Relaxed surfaces of IrSn (P63/mmc)

Miller indices refer to the conventional cell with roughly a = 4.0 Å, c = 5.6 Å. A slab's termination, or an adsorbate's site, needn't be the most stable one. Unless it was free, the lattice is the bulk crystal's, which may come from another functional.

A (10-10) slab (10 Ir and 10 Sn atoms), relaxed in r2SCAN:
20
Lattice="3.9894 0 0 0 5.6341 0 0 0 30.4431" pbc="T T F"
Sn 0 4.226 7.456
Ir 1.995 0.077 8.292
Ir 1.995 2.74 8.292
Sn 0 1.409 9.509
Sn 1.995 4.226 10.526
Ir 0 2.842 11.781
Ir 0 5.609 11.781
Sn 1.995 1.409 12.905
Sn 0 4.226 14.088
Ir 1.995 0 15.222
Ir 1.995 2.817 15.222
Sn 0 1.409 16.355
Sn 1.995 4.226 17.538
Ir 0 0.025 18.662
Ir 0 2.792 18.662
Sn 1.995 1.409 19.917
Sn 0 4.226 20.934
Ir 1.995 2.894 22.152
Ir 1.995 5.557 22.152
Sn 0 1.409 22.987

A (21-30) slab (16 Ir and 16 Sn atoms), relaxed in r2SCAN:
32
Lattice="5.6341 0 0 0 10.555 0 0 0 24.3315" pbc="T T F"
Sn 4.226 9.761 7.38
Ir 2.844 7.549 7.594
Ir 5.607 7.549 7.594
Sn 1.409 5.45 8.128
Sn 4.226 2.864 8.69
Ir 0.076 0.729 8.936
Ir 2.741 0.729 8.936
Sn 1.409 8.96 9.273
Sn 4.226 6.837 9.717
Ir 2.824 4.538 10.169
Ir 5.627 4.538 10.169
Sn 1.409 2.289 10.674
Sn 4.226 10.544 11.028
Ir 0.019 8.289 11.519
Ir 2.798 8.289 11.519
Sn 1.409 5.989 11.959
Sn 4.226 3.812 12.373
Ir 2.836 1.513 12.812
Ir 5.615 1.513 12.812
Sn 1.409 9.812 13.304
Sn 4.226 7.512 13.657
Ir 0.007 5.263 14.162
Ir 2.81 5.263 14.162
Sn 1.409 2.964 14.614
Sn 4.226 0.841 15.059
Ir 2.893 9.073 15.396
Ir 5.558 9.073 15.396
Sn 1.409 6.937 15.642
Sn 4.226 4.351 16.204
Ir 0.027 2.252 16.737
Ir 2.79 2.252 16.737
Sn 1.409 0.04 16.952

A (11-20) slab (14 Ir and 14 Sn atoms), relaxed in r2SCAN:
28
Lattice="5.6341 0 0 0 6.9099 0 0 0 26.2883" pbc="T T F"
Ir 0 0 7.176
Ir 2.817 0 7.176
Sn 4.226 2.193 7.289
Sn 1.409 4.717 7.289
Sn 1.409 1.118 9.102
Ir 0 3.455 9.146
Ir 2.817 3.455 9.146
Sn 4.226 5.792 9.102
Sn 4.226 2.311 11.15
Sn 1.409 4.599 11.15
Ir 0 0 11.153
Ir 2.817 0 11.153
Sn 1.409 1.153 13.144
Ir 0 3.455 13.144
Ir 2.817 3.455 13.144
Sn 4.226 5.757 13.144
Ir 0 0 15.136
Ir 2.817 0 15.136
Sn 4.226 2.311 15.138
Sn 1.409 4.599 15.138
Ir 0 3.455 17.142
Ir 2.817 3.455 17.142
Sn 1.409 1.118 17.187
Sn 4.226 5.792 17.187
Sn 4.226 2.193 19
Sn 1.409 4.717 19
Ir 0 0 19.112
Ir 2.817 0 19.112

A (20-21) slab (28 Ir and 28 Sn atoms), relaxed in r2SCAN:
56
Lattice="7.9788 0 0 1.9947 11.786 0 0 0 25.8811" pbc="T T F"
Ir 7.983 0.116 7.313
Sn 1.955 4.21 7.614
Sn 6.028 4.27 7.64
Ir 4.005 2.641 8.047
Ir 7.969 2.568 8.087
Sn 2.131 0.904 8.624
Sn 5.86 0.904 8.648
Ir 3.967 5.446 8.794
Ir 8.008 5.483 8.823
Sn 2.001 9.891 9.003
Sn 5.987 9.501 9.219
Ir 3.861 8.039 9.612
Ir 8.115 8.043 9.647
Sn 5.969 6.434 10.288
Sn 2.017 6.307 10.406
Ir 4.065 10.806 10.489
Ir 7.913 10.799 10.484
Sn 3.983 3.422 10.581
Sn 7.993 3.473 10.599
Ir 1.963 1.709 11.239
Ir 6.027 1.722 11.269
Sn 4.002 0.134 12.009
Sn 1.993 11.777 11.968
Ir 5.973 4.382 12.123
Ir 2.01 4.345 12.221
Sn 3.959 8.712 12.187
Sn 8.005 8.716 12.219
Ir 5.979 7.078 12.893
Ir 2 7.057 12.988
Sn 4.02 5.422 13.694
Sn 7.952 5.418 13.662
Ir 5.968 9.79 13.66
Ir 2.006 9.752 13.758
Sn 1.982 2.215 13.872
Sn 5.986 2.357 13.913
Ir 4.021 0.64 14.642
Ir 7.936 0.627 14.612
Sn 3.996 10.713 15.3
Sn 7.965 10.661 15.283
Ir 3.914 3.328 15.392
Ir 8.045 3.335 15.397
Sn 5.962 7.828 15.475
Sn 2.009 7.7 15.593
Ir 7.843 6.091 16.234
Ir 4.118 6.096 16.269
Sn 1.991 4.633 16.662
Sn 5.978 4.243 16.878
Ir 4.012 8.688 17.087
Ir 7.95 8.652 17.058
Sn 8.103 1.444 17.233
Sn 3.854 1.444 17.257
Ir 3.974 11.493 17.834
Ir 7.989 11.566 17.794
Sn 1.951 9.864 18.241
Sn 6.023 9.924 18.267
Ir 5.98 2.232 18.568
